Relaxed structures: P4132 Ta3Al2C(100) on P-3m1 Co2AlSi2(11-20)

2 cells of Ta3Al2C(100) on 3 of Co2AlSi2(11-20), with [010] along [1-100]; the film is strained by −2.5% and −4.5% in the plane and +3.1% along its normal. The learned potential PET-MAD placed the film on the substrate, for up to three pairs of terminations. DFT then relaxed up to 6 Å on each side of the interface, with the rest of the substrate held and the rest of the film rigid, and the same atoms of each slab alone.

The interface (46 Al, 14 C, 36 Co, 36 Si and 42 Ta atoms), relaxed in r2SCAN+rVV10:
174
Lattice="0 6.7271 0 -13.7414 0 0 0 0 38.4" pbc="T T F"
Al -13.727 3.364 7.386
Al -9.146 3.364 7.386
Al -4.566 3.364 7.386
Si -12.126 1.063 7.595
Co -9.86 1.107 7.581
Si -7.545 1.063 7.595
Co -5.28 1.107 7.581
Si -2.965 1.063 7.595
Co -0.7 1.107 7.581
Co -13.038 5.627 7.584
Co -8.457 5.627 7.584
Co -3.877 5.627 7.584
Si -10.773 5.668 7.596
Si -6.193 5.668 7.596
Si -1.612 5.668 7.596
Si -10.739 2.245 9.418
Si -6.159 2.245 9.418
Si -1.578 2.245 9.418
Si -12.162 4.485 9.42
Si -7.581 4.485 9.42
Si -3.001 4.485 9.42
Al -9.161 0.001 9.495
Al -4.581 0.001 9.495
Al 0 0.001 9.495
Co -12.993 2.261 9.489
Co -8.412 2.261 9.489
Co -3.832 2.261 9.489
Co -9.909 4.465 9.486
Co -5.329 4.465 9.486
Co -0.748 4.465 9.486
Si -12.148 1.135 11.397
Co -9.904 1.12 11.419
Si -7.567 1.135 11.397
Co -5.324 1.12 11.419
Si -2.987 1.135 11.397
Co -0.743 1.12 11.419
Al -9.162 3.364 11.413
Al -4.581 3.364 11.413
Al -0.001 3.364 11.413
Co -12.998 5.605 11.419
Si -10.754 5.593 11.398
Co -8.418 5.605 11.419
Si -6.174 5.593 11.398
Co -3.837 5.605 11.419
Si -1.593 5.593 11.398
Al -9.168 0 13.338
Co -8.412 2.24 13.339
Si -1.602 2.231 13.325
Si -10.762 2.25 13.335
Si -6.163 2.251 13.334
Si -7.555 4.502 13.349
Si -2.985 4.488 13.332
Co -13.02 2.233 13.378
Co -3.834 2.235 13.374
Si -12.148 4.471 13.357
Co -9.904 4.495 13.35
Co -5.303 4.485 13.373
Co -0.741 4.492 13.369
Al -4.589 6.722 13.363
Al 0.001 6.723 13.357
Si -12.149 1.093 15.24
Si -7.569 1.098 15.202
Co -9.888 1.132 15.286
Co -5.299 1.094 15.349
Si -3.021 1.082 15.294
Co -0.779 1.117 15.333
Al -9.159 3.403 15.253
Al -4.515 3.352 15.307
Al -0.105 3.368 15.311
Co -13.005 5.577 15.339
Si -10.745 5.634 15.287
Co -8.423 5.635 15.308
Si -6.167 5.608 15.298
Si -1.585 5.62 15.261
Co -3.829 5.62 15.388
Si -6.252 2.436 16.88
Co -12.924 2.245 17.143
Si -10.731 2.262 17.08
Si -2.97 4.456 17.108
Si -1.73 2.156 17.179
Co -8.46 2.346 17.199
Si -12.122 4.395 17.191
Si -7.564 4.512 17.2
Co -5.342 4.499 17.234
Al -13.716 6.624 17.226
Al -9.051 0.127 17.306
Co -9.851 4.609 17.272
Co -4.082 2.259 17.51
Co -0.72 4.334 17.459
Al -4.549 6.698 17.586
C -4.077 4.939 18.697
C -11.04 4.696 18.803
Ta -6.981 1.434 19.097
Ta -0.132 1.597 19.218
Al -1.291 5.857 19.342
Ta -9.372 3.259 19.424
Ta -2.456 3.385 19.442
Al -8.107 5.722 19.43
Ta -5.801 3.901 19.791
Ta -12.752 3.97 19.893
Al -4.364 1.438 19.973
Al -11.332 1.415 20.139
C -7.617 2.766 20.566
C -0.804 2.845 20.701
Ta -10.589 5.542 20.75
Ta -3.713 5.569 20.73
Al -6.286 6.449 21.146
Al -13.186 6.476 21.167
Ta -8.833 1.015 21.294
Ta -1.975 1.057 21.323
Ta -8.222 4.369 21.88
Al -10.734 3.072 22.041
Al -3.867 3.072 21.976
Ta -1.361 4.44 21.951
Ta -6.478 2.216 22.397
Ta -13.358 2.235 22.457
C -9.41 6.066 22.521
C -2.565 6.101 22.53
Al -12.456 4.802 22.936
Al -5.585 4.787 22.934
Ta -11.133 0.535 23.103
Ta -4.28 0.546 23.098
Ta -7.688 6.655 23.735
Ta -0.832 6.67 23.765
Al -9.03 2.386 23.87
Al -2.182 2.402 23.875
C -12.871 1.121 24.299
C -6.016 1.137 24.291
Ta -9.939 4.966 24.319
Ta -3.075 4.98 24.322
Al -7.292 4.089 24.735
Al -0.421 4.089 24.735
Ta -11.665 2.788 24.895
Ta -4.795 2.788 24.895
Ta -12.283 6.15 25.56
Ta -5.412 6.15 25.56
Al -9.785 0.722 25.714
Al -2.914 0.722 25.714
Ta -7.144 1.612 26.117
Ta -0.273 1.612 26.117
C -11.079 4.486 26.142
C -4.208 4.486 26.142
Al -8.036 5.753 26.561
Al -1.166 5.753 26.561
Ta -9.377 3.307 26.694
Ta -2.506 3.307 26.694
Ta -12.8 3.905 27.352
Ta -5.929 3.905 27.352
Al -11.468 1.464 27.531
Al -4.597 1.464 27.531
C -7.667 2.746 27.922
C -0.796 2.746 27.922
Ta -10.582 5.607 27.992
Ta -3.712 5.607 27.992
Al -13.208 6.461 28.389
Al -6.337 6.461 28.389
Ta -8.858 1.046 28.464
Ta -1.988 1.046 28.464
Ta -8.278 4.443 29.149
Ta -1.407 4.443 29.149
Al -10.726 3.126 29.402
Al -3.855 3.126 29.402
Ta -13.346 2.202 29.62
Ta -6.475 2.202 29.62
C -9.442 6.085 29.875
C -2.571 6.085 29.875
Ta -11.123 0.509 30.277
Ta -4.252 0.509 30.277
Al -12.604 4.807 30.3
Al -5.734 4.807 30.3
Ta -7.676 0.001 30.833
Ta -0.805 0.001 30.833
Al -8.865 2.392 31.096
Al -1.995 2.392 31.096

The strained slab of P4132 Ta3Al2C(100) alone (28 Al, 14 C and 42 Ta atoms), relaxed in r2SCAN+rVV10:
84
Lattice="0 6.7271 0 -13.7414 0 0 0 0 25.6" pbc="T T F"
C -10.96 4.409 6.754
C -4.089 4.41 6.754
Ta -6.947 1.55 6.863
Ta -0.076 1.55 6.863
Al -8.123 5.834 7.011
Al -1.252 5.834 7.011
Ta -9.28 3.344 7.109
Ta -2.41 3.344 7.109
Ta -12.754 3.973 7.607
Ta -5.883 3.973 7.607
Al -11.363 1.461 7.928
Al -4.493 1.461 7.929
C -7.616 2.779 8.345
C -0.745 2.779 8.345
Ta -10.562 5.559 8.496
Ta -3.691 5.559 8.496
Al -13.194 6.484 8.851
Al -6.323 6.484 8.851
Ta -8.839 1.059 8.975
Ta -1.968 1.059 8.975
Ta -8.231 4.402 9.595
Ta -1.36 4.402 9.595
Al -10.719 3.106 9.795
Al -3.849 3.106 9.795
Ta -13.346 2.234 10.167
Ta -6.475 2.234 10.167
C -9.397 6.115 10.235
C -2.526 6.115 10.235
Al -12.464 4.822 10.634
Al -5.594 4.822 10.634
Ta -11.136 0.558 10.81
Ta -4.265 0.558 10.81
Ta -7.698 6.675 11.462
Ta -0.827 6.675 11.462
Al -9.021 2.397 11.595
Al -2.15 2.397 11.595
C -12.867 1.131 12.016
C -5.996 1.131 12.016
Ta -9.94 4.98 12.02
Ta -3.069 4.98 12.02
Al -7.283 4.099 12.447
Al -0.412 4.099 12.447
Ta -11.656 2.798 12.607
Ta -4.786 2.798 12.607
Ta -12.274 6.16 13.272
Ta -5.403 6.16 13.272
Al -9.776 0.733 13.426
Al -2.905 0.733 13.426
Ta -7.135 1.622 13.829
Ta -0.264 1.622 13.829
C -11.07 4.497 13.854
C -4.199 4.497 13.854
Al -8.027 5.763 14.273
Al -1.157 5.763 14.273
Ta -9.368 3.318 14.406
Ta -2.497 3.318 14.406
Ta -12.791 3.916 15.064
Ta -5.92 3.916 15.064
Al -11.459 1.474 15.243
Al -4.588 1.474 15.243
C -7.657 2.756 15.634
C -0.787 2.756 15.634
Ta -10.573 5.617 15.704
Ta -3.703 5.617 15.704
Al -13.199 6.472 16.1
Al -6.328 6.472 16.1
Ta -8.849 1.056 16.176
Ta -1.979 1.056 16.176
Ta -8.269 4.454 16.861
Ta -1.398 4.454 16.861
Al -10.717 3.137 17.114
Al -3.846 3.137 17.114
Ta -13.337 2.213 17.332
Ta -6.466 2.213 17.332
C -9.433 6.096 17.587
C -2.562 6.096 17.587
Ta -11.114 0.52 17.989
Ta -4.243 0.52 17.989
Al -12.595 4.817 18.012
Al -5.725 4.817 18.012
Ta -7.667 0.011 18.545
Ta -0.796 0.011 18.545
Al -8.856 2.402 18.808
Al -1.986 2.402 18.808

The interface (46 Al, 14 C, 36 Co, 36 Si and 42 Ta atoms), relaxed in r2SCAN+rVV10:
174
Lattice="0 6.7271 0 -13.7414 0 0 0 0 38.4" pbc="T T F"
Al -13.727 3.364 7.516
Al -9.146 3.364 7.516
Al -4.566 3.364 7.516
Si -12.126 1.063 7.726
Co -9.86 1.107 7.712
Si -7.545 1.063 7.726
Co -5.28 1.107 7.712
Si -2.965 1.063 7.726
Co -0.7 1.107 7.712
Co -13.038 5.627 7.714
Co -8.457 5.627 7.714
Co -3.877 5.627 7.714
Si -10.773 5.668 7.727
Si -6.193 5.668 7.727
Si -1.612 5.668 7.727
Si -10.739 2.245 9.548
Si -6.159 2.245 9.548
Si -1.578 2.245 9.548
Al -9.161 0.001 9.626
Al -4.581 0.001 9.626
Al 0 0.001 9.626
Co -12.993 2.261 9.619
Co -8.412 2.261 9.619
Co -3.832 2.261 9.619
Si -12.162 4.485 9.55
Co -9.909 4.465 9.616
Si -7.581 4.485 9.55
Co -5.329 4.465 9.616
Si -3.001 4.485 9.55
Co -0.748 4.465 9.616
Si -12.148 1.135 11.527
Co -9.904 1.12 11.55
Si -7.567 1.135 11.527
Co -5.324 1.12 11.55
Si -2.987 1.135 11.527
Co -0.743 1.12 11.55
Al -9.162 3.364 11.544
Al -4.581 3.364 11.544
Al -0.001 3.364 11.544
Co -12.998 5.605 11.55
Si -10.754 5.593 11.529
Co -8.418 5.605 11.55
Si -6.174 5.593 11.529
Co -3.837 5.605 11.55
Si -1.593 5.593 11.529
Si -1.592 2.25 13.434
Al -4.575 0.002 13.472
Al -0.02 0.028 13.478
Si -10.756 2.231 13.502
Co -8.404 2.229 13.497
Si -6.164 2.243 13.475
Co -3.832 2.234 13.493
Co -13.016 2.255 13.514
Si -12.167 4.49 13.473
Co -9.906 4.477 13.498
Si -7.567 4.488 13.476
Co -5.304 4.49 13.516
Si -2.987 4.51 13.452
Co -0.762 4.499 13.49
Al -9.145 6.723 13.489
Si -2.952 1.082 15.324
Si -10.757 5.676 15.319
Si -6.204 5.706 15.302
Si -12.154 1.131 15.412
Si -7.575 1.09 15.443
Al -9.065 3.301 15.411
Al -4.446 3.311 15.422
Al -0.23 3.381 15.437
Co -13.074 5.684 15.421
Si -1.585 5.655 15.434
Co -9.878 1.066 15.51
Co -5.249 1.111 15.504
Co -8.428 5.622 15.485
Co -3.842 5.653 15.494
Co -0.758 1.109 15.56
Si -12.136 4.322 16.795
Co -5.501 4.498 17.045
Si -6.201 2.281 17.145
Co -9.955 4.441 17.16
Si -2.951 4.516 17.16
Co -12.938 2.323 17.276
Si -10.749 2.281 17.265
Si -7.667 4.46 17.389
Si -1.6 2.142 17.475
Co -8.484 2.179 17.549
Al -4.403 0.19 17.636
Co -0.683 4.479 17.591
Al -9.388 6.644 17.731
Al -13.662 0.083 17.767
Co -3.93 2.551 17.792
Ta -4.89 4.806 19.225
Ta -11.744 4.891 19.162
Al -9.294 3.669 19.302
Al -2.373 3.716 19.378
C -3.668 6.418 19.504
C -10.493 6.458 19.537
Ta -13.564 2.747 19.618
Ta -6.708 2.758 19.612
Al -0.63 5.443 19.95
Al -7.493 5.468 19.971
Ta -2.188 1.056 20.065
Ta -8.998 1.056 20.2
Ta -12.262 0.486 20.744
Ta -5.424 0.471 20.797
Al -11.038 2.907 21.017
Al -4.158 2.878 20.999
C -7.195 1.594 21.345
C -0.354 1.554 21.292
Ta -10.117 5.492 21.487
Ta -3.242 5.495 21.479
Al -12.776 4.63 21.819
Al -5.894 4.618 21.846
Ta -8.367 3.314 21.993
Ta -1.507 3.278 21.991
Ta -7.763 6.68 22.622
Ta -0.898 6.689 22.59
Al -3.396 1.247 22.782
Al -10.274 1.253 22.8
Ta -12.922 2.13 23.18
Ta -6.042 2.131 23.196
C -8.943 4.987 23.249
C -2.063 4.976 23.235
Al -12.019 6.278 23.637
Al -5.136 6.279 23.641
Ta -10.682 3.819 23.799
Ta -3.803 3.815 23.801
Ta -7.24 4.429 24.468
Ta -0.364 4.431 24.453
Al -8.582 1.97 24.607
Al -1.711 1.97 24.607
C -12.411 3.249 25.024
C -5.54 3.249 25.024
Ta -9.476 6.109 25.041
Ta -2.605 6.109 25.041
Al -13.704 0.267 25.442
Al -6.833 0.267 25.442
Ta -11.21 1.571 25.603
Ta -4.339 1.571 25.603
Ta -11.826 4.939 26.248
Ta -4.956 4.939 26.248
Al -9.325 3.625 26.427
Al -2.454 3.625 26.427
C -10.636 6.639 26.842
C -3.766 6.639 26.842
Ta -13.554 2.738 26.854
Ta -6.683 2.738 26.854
Al -7.572 5.319 27.268
Al -0.702 5.319 27.268
Ta -8.899 1.052 27.413
Ta -2.028 1.052 27.413
Ta -12.365 0.447 28.054
Ta -5.494 0.447 28.054
Al -11 2.888 28.242
Al -4.129 2.888 28.242
Ta -10.134 5.489 28.607
Ta -3.263 5.489 28.607
C -7.25 1.562 28.681
C -0.379 1.562 28.681
Al -12.761 4.615 29.095
Al -5.89 4.615 29.095
Ta -8.377 3.334 29.225
Ta -1.507 3.334 29.225
Ta -7.831 6.545 29.88
Ta -0.96 6.545 29.88
Al -10.202 1.32 30.186
Al -3.331 1.32 30.186
Ta -12.849 2.139 30.234
Ta -5.978 2.139 30.234
C -9.026 4.968 30.486
C -2.155 4.968 30.486
Ta -10.673 3.966 30.904
Ta -3.803 3.966 30.904
Al -12.097 6.333 30.944
Al -5.226 6.333 30.944

The strained slab of P4132 Ta3Al2C(100) alone (28 Al, 14 C and 42 Ta atoms), relaxed in r2SCAN+rVV10:
84
Lattice="0 6.7271 0 -13.7414 0 0 0 0 25.6" pbc="T T F"
Al -9.238 3.63 6.841
Al -2.367 3.63 6.841
Ta -11.69 4.955 6.867
Ta -4.82 4.955 6.867
C -10.583 6.515 7.317
C -3.712 6.515 7.317
Ta -13.549 2.831 7.547
Ta -6.678 2.831 7.547
Al -7.476 5.461 7.654
Al -0.605 5.461 7.654
Ta -9.041 1.046 7.952
Ta -2.17 1.046 7.952
Ta -12.293 0.522 8.535
Ta -5.423 0.522 8.535
Al -10.991 2.953 8.677
Al -4.12 2.953 8.677
C -7.227 1.597 9.098
C -0.356 1.597 9.098
Ta -10.119 5.506 9.218
Ta -3.248 5.506 9.218
Al -12.757 4.658 9.555
Al -5.887 4.658 9.555
Ta -8.389 3.334 9.749
Ta -1.518 3.334 9.749
Ta -7.773 6.713 10.366
Ta -0.902 6.713 10.366
Al -10.28 1.294 10.532
Al -3.409 1.294 10.532
Ta -12.918 2.177 10.931
Ta -6.048 2.177 10.931
C -8.939 5.022 10.986
C -2.068 5.022 10.986
Al -12.016 6.311 11.388
Al -5.146 6.311 11.388
Ta -10.677 3.856 11.555
Ta -3.807 3.856 11.555
Ta -7.243 4.462 12.224
Ta -0.373 4.462 12.224
Al -8.583 2.004 12.358
Al -1.712 2.004 12.358
C -12.412 3.283 12.775
C -5.541 3.283 12.775
Ta -9.477 6.143 12.792
Ta -2.607 6.143 12.792
Al -13.705 0.301 13.193
Al -6.835 0.301 13.193
Ta -11.211 1.605 13.354
Ta -4.341 1.605 13.354
Ta -11.828 4.973 13.999
Ta -4.957 4.973 13.999
Al -9.326 3.659 14.179
Al -2.455 3.659 14.179
Ta -13.555 2.772 14.605
Ta -6.684 2.772 14.605
C -10.638 6.673 14.593
C -3.767 6.673 14.593
Al -7.574 5.353 15.02
Al -0.703 5.353 15.02
Ta -8.9 1.086 15.164
Ta -2.029 1.086 15.164
Ta -12.366 0.481 15.805
Ta -5.495 0.481 15.805
Al -11.001 2.922 15.994
Al -4.13 2.922 15.994
C -7.251 1.597 16.433
C -0.381 1.597 16.433
Ta -10.135 5.523 16.358
Ta -3.265 5.523 16.358
Al -12.762 4.649 16.846
Al -5.891 4.649 16.846
Ta -8.379 3.368 16.976
Ta -1.508 3.368 16.976
Ta -7.832 6.579 17.631
Ta -0.962 6.579 17.631
Al -10.203 1.354 17.938
Al -3.332 1.354 17.938
Ta -12.85 2.173 17.985
Ta -5.979 2.173 17.985
C -9.027 5.003 18.238
C -2.156 5.003 18.238
Ta -10.675 4 18.655
Ta -3.804 4 18.655
Al -12.098 6.367 18.695
Al -5.228 6.367 18.695

The interface (46 Al, 14 C, 36 Co, 36 Si and 42 Ta atoms), relaxed in r2SCAN+rVV10:
174
Lattice="0 6.7271 0 -13.7414 0 0 0 0 38.4" pbc="T T F"
Al -13.727 3.364 7.533
Al -9.146 3.364 7.533
Al -4.566 3.364 7.533
Si -12.126 1.063 7.743
Co -9.86 1.107 7.729
Si -7.545 1.063 7.743
Co -5.28 1.107 7.729
Si -2.965 1.063 7.743
Co -0.7 1.107 7.729
Co -13.038 5.627 7.731
Co -8.457 5.627 7.731
Co -3.877 5.627 7.731
Si -10.773 5.668 7.744
Si -6.193 5.668 7.744
Si -1.612 5.668 7.744
Al -9.161 0.001 9.642
Al -4.581 0.001 9.642
Al 0 0.001 9.642
Si -10.739 2.245 9.565
Si -6.159 2.245 9.565
Si -1.578 2.245 9.565
Co -12.993 2.261 9.636
Co -8.412 2.261 9.636
Co -3.832 2.261 9.636
Si -12.162 4.485 9.567
Co -9.909 4.465 9.633
Si -7.581 4.485 9.567
Co -5.329 4.465 9.633
Si -3.001 4.485 9.567
Co -0.748 4.465 9.633
Si -12.148 1.135 11.544
Si -7.567 1.135 11.544
Si -2.987 1.135 11.544
Si -10.754 5.593 11.546
Si -6.174 5.593 11.546
Si -1.593 5.593 11.546
Co -9.904 1.12 11.567
Co -5.324 1.12 11.567
Co -0.743 1.12 11.567
Al -9.162 3.364 11.561
Al -4.581 3.364 11.561
Al -0.001 3.364 11.561
Co -12.998 5.605 11.566
Co -8.418 5.605 11.566
Co -3.837 5.605 11.566
Si -1.591 2.255 13.411
Al -9.174 0.005 13.493
Al -4.661 0 13.549
Co -12.993 2.228 13.468
Si -10.765 2.21 13.455
Co -3.858 2.246 13.529
Si -6.152 2.278 13.527
Si -12.136 4.497 13.476
Co -9.909 4.509 13.456
Si -7.552 4.507 13.511
Si -2.994 4.48 13.478
Co -0.744 4.481 13.491
Al -13.693 6.705 13.478
Co -8.404 2.244 13.587
Co -5.288 4.481 13.621
Si -2.973 1.004 15.185
Si -7.473 0.988 15.311
Co -0.758 1.118 15.331
Al -13.592 3.355 15.374
Al -9.475 3.451 15.364
Si -1.569 5.508 15.362
Co -8.408 5.61 15.428
Si -12.163 1.103 15.453
Co -9.933 1.079 15.471
Co -13.007 5.611 15.498
Si -6.106 5.629 15.538
Si -10.76 5.653 15.52
Al -4.431 3.373 15.622
Co -5.218 1.139 15.703
Co -3.805 5.664 15.653
Si -1.794 2.381 16.835
Co -8.348 2.286 16.864
Si -7.528 4.494 17.23
Al -0.386 0.005 17.335
Co -13.014 2.233 17.341
Si -6.163 2.571 17.325
Si -10.728 2.237 17.407
Co -0.657 4.317 17.366
Si -12.105 4.414 17.445
Si -2.896 4.511 17.406
Co -9.816 4.429 17.478
Al -9.097 6.698 17.545
Al -3.499 0.172 17.91
Co -5.262 4.876 17.912
Co -4.001 2.474 18.006
Al -5.933 0.579 18.766
Al -12.538 0.839 19.09
Ta -1.426 1.903 19.205
Ta -8.357 2.127 19.158
Ta -7.784 5.368 19.686
Ta -0.908 5.401 19.678
Al -3.402 4.019 19.812
Al -10.277 4.075 19.78
Ta -5.999 3.191 20.141
C -8.993 0.299 20.193
Ta -12.932 3.257 20.234
C -2.151 0.234 20.284
Al -5.144 5.766 20.647
Ta -3.806 1.462 20.809
Al -12.006 5.798 20.783
Ta -10.618 1.5 20.87
Ta -7.207 0.903 21.492
Ta -0.353 0.91 21.576
Al -8.562 3.387 21.607
Al -1.695 3.364 21.601
C -12.412 2.12 22.041
C -5.538 2.098 22.01
Ta -2.599 5.93 22.087
Ta -9.452 5.952 22.062
Al -13.708 5.054 22.51
Al -6.814 5.06 22.471
Ta -11.2 3.773 22.649
Ta -4.329 3.752 22.624
Ta -11.805 0.414 23.32
Ta -4.937 0.399 23.294
Al -9.306 1.717 23.448
Al -2.448 1.707 23.452
Ta -13.547 2.598 23.892
Ta -6.669 2.594 23.868
C -3.754 5.442 23.895
C -10.604 5.46 23.892
Al -7.566 0.005 24.291
Al -0.707 0.007 24.315
Ta -8.898 4.283 24.444
Ta -2.042 4.273 24.453
Ta -12.336 4.882 25.132
Ta -5.465 4.882 25.132
Al -11.008 2.438 25.278
Al -4.137 2.438 25.278
C -7.179 3.717 25.695
C -0.308 3.717 25.695
Ta -10.114 6.577 25.712
Ta -3.243 6.577 25.712
Al -12.752 0.739 26.106
Al -5.882 0.739 26.106
Ta -8.38 2.049 26.26
Ta -1.509 2.049 26.26
Ta -7.756 5.412 26.911
Ta -0.885 5.412 26.911
Al -10.266 4.09 27.079
Al -3.395 4.09 27.079
C -8.956 0.388 27.495
C -2.085 0.388 27.495
Ta -12.894 3.222 27.515
Ta -6.023 3.222 27.515
Al -12.049 5.784 27.932
Al -5.178 5.784 27.932
Ta -10.705 1.517 28.108
Ta -3.834 1.517 28.108
Ta -7.244 0.917 28.737
Ta -0.373 0.917 28.737
Al -8.573 3.381 28.878
Al -1.702 3.381 28.878
Ta -9.52 5.936 29.209
Ta -2.649 5.936 29.209
C -12.38 2.095 29.324
C -5.51 2.095 29.324
Al -6.879 5.212 29.858
Al -0.008 5.212 29.858
Ta -11.198 3.796 30.057
Ta -4.328 3.796 30.057
Ta -11.752 0.485 30.591
Ta -4.881 0.485 30.591
Al -9.225 1.574 30.745
Al -2.354 1.574 30.745
Ta -13.597 2.738 30.86
Ta -6.726 2.738 30.86
C -10.627 5.56 30.957
C -3.757 5.56 30.957

The strained slab of P4132 Ta3Al2C(100) alone (28 Al, 14 C and 42 Ta atoms), relaxed in r2SCAN+rVV10:
84
Lattice="0 6.7271 0 -13.7414 0 0 0 0 25.6" pbc="T T F"
Al -12.786 0.843 6.764
Al -5.915 0.843 6.765
Ta -8.268 2.067 7.052
Ta -1.397 2.067 7.052
Al -10.221 4.001 7.623
Al -3.35 4.001 7.622
Ta -7.746 5.394 7.587
Ta -0.875 5.395 7.587
C -8.968 0.308 7.992
C -2.097 0.308 7.993
Ta -12.919 3.219 8.223
Ta -6.049 3.219 8.223
Al -11.983 5.794 8.499
Al -5.112 5.794 8.499
Ta -10.626 1.47 8.711
Ta -3.755 1.47 8.711
Ta -7.252 0.903 9.412
Ta -0.381 0.903 9.412
Al -8.572 3.369 9.484
Al -1.701 3.369 9.484
C -12.386 2.052 9.918
C -5.515 2.052 9.919
Ta -9.447 5.934 9.885
Ta -2.577 5.934 9.885
Al -13.672 5.058 10.345
Al -6.801 5.058 10.345
Ta -11.175 3.747 10.525
Ta -4.304 3.747 10.525
Ta -11.798 0.389 11.179
Ta -4.927 0.389 11.179
Al -9.307 1.693 11.319
Al -2.437 1.693 11.319
Ta -13.533 2.593 11.738
Ta -6.662 2.593 11.738
C -10.586 5.456 11.746
C -3.715 5.456 11.746
Al -7.56 6.723 12.175
Al -0.69 6.723 12.175
Ta -8.896 4.274 12.316
Ta -2.025 4.274 12.316
Ta -12.322 4.875 12.997
Ta -5.452 4.875 12.997
Al -10.994 2.43 13.143
Al -4.124 2.43 13.143
C -7.166 3.709 13.56
C -0.295 3.709 13.56
Ta -10.1 6.57 13.577
Ta -3.229 6.57 13.577
Al -12.739 0.732 13.971
Al -5.868 0.732 13.971
Ta -8.366 2.041 14.125
Ta -1.496 2.041 14.125
Ta -7.742 5.405 14.776
Ta -0.871 5.405 14.776
Al -10.252 4.083 14.944
Al -3.381 4.083 14.944
C -8.942 0.381 15.36
C -2.072 0.381 15.36
Ta -12.881 3.214 15.38
Ta -6.01 3.214 15.38
Al -12.035 5.776 15.797
Al -5.164 5.776 15.797
Ta -10.691 1.51 15.973
Ta -3.821 1.51 15.973
Ta -7.231 0.909 16.602
Ta -0.36 0.909 16.602
Al -8.559 3.373 16.743
Al -1.689 3.373 16.743
Ta -9.507 5.928 17.074
Ta -2.636 5.928 17.074
C -12.367 2.088 17.189
C -5.496 2.088 17.189
Al -13.736 5.205 17.724
Al -6.866 5.205 17.724
Ta -11.185 3.788 17.922
Ta -4.314 3.788 17.922
Ta -11.739 0.478 18.456
Ta -4.868 0.478 18.456
Al -9.211 1.567 18.61
Al -2.341 1.567 18.61
Ta -13.583 2.731 18.725
Ta -6.712 2.731 18.725
C -10.614 5.552 18.823
C -3.743 5.552 18.823
